Relaxed surfaces of SrBa3O8 (C2/m)

Miller indices refer to the conventional cell with roughly a = 10.5 Å, b = 10.5 Å, c = 4.3 Å, beta = 127.9°. A slab's termination, or an adsorbate's site, needn't be the most stable one. Unless it was free, the lattice is the bulk crystal's, which may come from another functional.

A (001) slab (12 Ba, 32 O and 4 Sr atoms), relaxed in r2SCAN+rVV10 with the first 24 atoms held:
48
Lattice="7.452 0 0 0.0004 7.452 0 0 0 27.4709" pbc="T T F"
O 0.072 0.072 11.306
O 3.67 0.066 11.301
O 0.067 3.67 11.301
O 3.677 3.677 11.29
Sr 1.867 1.867 12.04
Ba 5.593 1.867 12.04
Ba 1.867 5.593 12.04
Ba 5.593 5.593 12.04
O 0.056 0.056 12.791
O 3.667 0.063 12.78
O 0.063 3.667 12.78
O 3.661 3.661 12.774
O 1.939 1.939 14.696
O 5.537 1.933 14.691
O 1.933 5.537 14.691
O 5.544 5.544 14.68
Ba 0.007 0.007 15.43
Ba 3.733 0.007 15.43
Ba 0.007 3.733 15.43
Sr 3.733 3.733 15.43
O 1.923 1.923 16.181
O 5.534 1.929 16.17
O 1.93 5.533 16.17
O 5.528 5.528 16.164
O 1.798 1.798 7.926
O 5.655 1.805 7.891
O 1.805 5.655 7.891
O 5.662 5.662 7.936
Ba 3.724 0.007 8.64
Ba 0.007 3.724 8.64
Ba 3.718 3.718 8.686
Sr 0.014 0.014 8.782
O 1.822 1.822 9.422
O 5.641 1.816 9.384
O 1.816 5.641 9.384
O 5.641 5.641 9.426
O 3.778 3.778 18.049
O 7.412 7.411 18.045
O 7.411 3.784 18.087
O 3.784 7.411 18.087
Sr 5.586 5.586 18.689
Ba 1.882 1.882 18.785
Ba 5.593 1.876 18.831
Ba 1.876 5.593 18.831
O 3.802 3.802 19.544
O 7.39 7.39 19.535
O 7.397 3.795 19.579
O 3.796 7.397 19.579

A (001) slab (18 Ba, 48 O and 6 Sr atoms), relaxed in r2SCAN+rVV10 with the first 24 atoms held:
72
Lattice="7.452 0 0 0.0004 7.452 0 0 0 34.251" pbc="T T F"
O 1.939 1.939 14.696
O 5.537 1.933 14.691
O 1.933 5.537 14.691
O 5.544 5.544 14.68
Ba 0.007 0.007 15.43
Ba 3.733 0.007 15.43
Ba 0.007 3.733 15.43
Sr 3.733 3.733 15.43
O 1.923 1.923 16.181
O 5.534 1.929 16.17
O 1.93 5.533 16.17
O 5.528 5.528 16.164
O 3.806 3.806 18.086
O 7.404 3.8 18.081
O 3.8 7.404 18.081
O 7.411 7.41 18.07
Ba 1.874 1.874 18.821
Ba 5.6 1.874 18.821
Ba 1.874 5.6 18.821
Sr 5.6 5.6 18.821
O 3.79 3.79 19.571
O 7.4 3.796 19.56
O 3.796 7.4 19.56
O 7.395 7.394 19.555
O 1.806 1.806 7.93
O 5.661 1.812 7.886
O 1.812 5.661 7.886
O 5.671 5.671 7.937
Ba 3.731 0.014 8.638
Ba 0.014 3.731 8.638
Ba 3.726 3.726 8.684
Sr 0.02 0.02 8.788
O 1.831 1.831 9.426
O 5.649 1.824 9.378
O 1.824 5.648 9.378
O 5.646 5.646 9.428
O 0.071 0.071 11.315
O 3.673 0.067 11.293
O 0.067 3.673 11.293
O 3.684 3.684 11.293
Sr 1.872 1.872 12.032
Ba 5.592 1.872 12.036
Ba 1.872 5.592 12.036
Ba 5.592 5.591 12.042
O 0.062 0.062 12.793
O 3.67 0.066 12.773
O 0.066 3.67 12.773
O 3.662 3.662 12.775
O 1.819 1.819 21.458
O 5.663 1.815 21.478
O 1.816 5.663 21.478
O 5.672 5.672 21.476
Sr 0.009 0.009 22.219
Ba 3.741 0.009 22.215
Ba 0.01 3.741 22.215
Ba 3.742 3.742 22.209
O 1.811 1.81 22.936
O 5.66 1.814 22.958
O 5.65 5.649 22.958
O 1.814 5.66 22.958
O 0.05 0.05 24.825
O 3.687 3.687 24.823
O 3.685 0.058 24.873
O 0.058 3.685 24.873
Sr 1.861 1.861 25.463
Ba 5.602 1.867 25.613
Ba 1.867 5.602 25.613
Ba 5.607 5.607 25.567
O 0.075 0.075 26.32
O 3.663 3.663 26.314
O 3.672 0.069 26.365
O 0.069 3.672 26.365
